Relaxed structures: Pbcn BiVO4(010) on P-3m1 La2O3(01-11)

3 cells of BiVO4(010) on 3 of La2O3(01-11), with [10-1] along [1-213]; the film is strained by +4.1% and −0.4% in the plane and −1.1% along its normal. The learned potential PET-MAD placed the film on the substrate, for up to three pairs of terminations. DFT then relaxed up to 6 Å on each side of the interface, with the rest of the substrate held and the rest of the film rigid, and the same atoms of each slab alone.

The strained slab of Pbcn BiVO4(010) alone (24 Bi, 96 O and 24 V atoms), relaxed in r2SCAN+rVV10:
144
Lattice="-1.9621 6.9629 0 -11.7723 0 0 0 0 35.84" pbc="T T F"
O -1.824 0.246 6.785
O -10.625 2.248 6.78
O -6.408 2.571 6.788
O -3.426 4.556 6.784
O -10.987 4.9 6.789
O -8.003 6.881 6.784
V -6.219 1.243 7.747
V -10.799 3.568 7.745
V -3.601 5.883 7.745
Bi -9.815 0.078 7.774
Bi -2.62 2.405 7.774
Bi -7.198 4.724 7.774
O -7.818 1.007 8.622
O -4.612 1.478 8.61
O -12.398 3.332 8.62
O -9.19 3.798 8.607
O -5.202 5.651 8.618
O -1.993 6.116 8.607
O -1.954 1.093 9.475
O -10.479 1.401 9.474
O -6.535 3.415 9.476
O -3.283 3.719 9.475
O -11.114 5.739 9.476
O -7.86 6.041 9.475
V -12.102 1.252 10.247
V -4.909 3.57 10.246
V -9.486 5.896 10.246
Bi -3.926 0.085 10.364
Bi -8.507 2.408 10.364
Bi -13.084 4.728 10.367
O -7.612 0.224 11.303
O -4.82 2.276 11.3
O -12.192 2.544 11.303
O -9.399 4.599 11.298
O -4.996 4.864 11.301
O -2.202 6.919 11.3
O -2.789 0.753 12.613
O -9.643 1.742 12.612
O -7.367 3.074 12.613
O -2.449 4.063 12.612
O -11.945 5.395 12.613
O -7.027 6.385 12.612
Bi -12.103 1.243 13.545
Bi -4.908 3.564 13.545
Bi -9.486 5.885 13.545
V -3.928 0.087 13.65
V -8.506 2.408 13.65
V -13.084 4.729 13.65
O -7.774 1.051 14.541
O -4.663 1.446 14.536
O -12.352 3.372 14.541
O -9.241 3.768 14.536
O -5.158 5.693 14.541
O -2.047 6.088 14.536
O -1.887 1.051 15.284
O -10.547 1.446 15.286
O -6.465 3.372 15.284
O -3.353 3.767 15.286
O -11.043 5.693 15.284
O -7.931 6.088 15.286
V -9.81 0.09 16.173
V -2.616 2.411 16.173
V -7.194 4.732 16.173
Bi -6.221 1.249 16.277
Bi -10.8 3.57 16.277
Bi -3.605 5.891 16.277
O -8.671 0.755 17.211
O -3.752 1.746 17.212
O -1.477 3.076 17.211
O -8.33 4.067 17.212
O -6.055 5.397 17.211
O -12.909 6.388 17.212
O -1.728 0.237 18.515
O -10.699 2.259 18.518
O -6.306 2.558 18.515
O -3.505 4.58 18.518
O -10.884 4.879 18.515
O -8.083 6.901 18.518
Bi -9.812 0.097 19.432
Bi -2.618 2.418 19.432
Bi -7.196 4.739 19.432
V -6.215 1.251 19.578
V -10.793 3.572 19.578
V -3.599 5.893 19.578
O -7.793 1.067 20.395
O -4.64 1.43 20.396
O -12.371 3.388 20.395
O -9.218 3.751 20.396
O -5.177 5.709 20.395
O -2.024 6.072 20.396
O -1.903 1.063 21.212
O -10.527 1.433 21.216
O -6.481 3.384 21.212
O -3.333 3.754 21.216
O -11.059 5.705 21.212
O -7.911 6.075 21.216
V -12.102 1.249 22.036
V -4.908 3.57 22.036
V -9.486 5.891 22.036
Bi -3.923 0.087 22.18
Bi -8.501 2.408 22.18
Bi -13.079 4.729 22.18
O -7.619 0.237 23.097
O -4.813 2.262 23.099
O -12.197 2.558 23.097
O -9.391 4.583 23.099
O -5.003 4.879 23.097
O -2.197 6.904 23.099
O -2.766 0.762 24.383
O -9.65 1.776 24.425
O -7.344 3.083 24.383
O -2.456 4.097 24.425
O -11.922 5.404 24.383
O -7.034 6.418 24.425
V -3.907 0.12 25.416
Bi -12.077 1.224 25.366
V -8.485 2.441 25.416
Bi -4.883 3.544 25.366
V -13.063 4.762 25.416
Bi -9.461 5.865 25.366
O -7.698 1.066 26.268
O -4.682 1.438 26.3
O -12.276 3.387 26.268
O -9.26 3.759 26.3
O -5.082 5.708 26.268
O -2.066 6.08 26.3
O -1.885 1.056 27.064
O -6.463 3.377 27.064
O -11.041 5.698 27.064
O -10.589 1.459 27.158
O -3.394 3.78 27.158
O -7.973 6.101 27.158
V -9.732 0.111 28.038
Bi -6.335 1.237 27.986
V -2.538 2.432 28.038
Bi -10.914 3.558 27.986
V -7.116 4.753 28.038
Bi -3.719 5.879 27.986
O -8.435 0.78 28.891
O -1.241 3.101 28.891
O -5.819 5.422 28.891
O -3.585 1.771 29.077
O -8.163 4.092 29.077
O -12.741 6.413 29.077
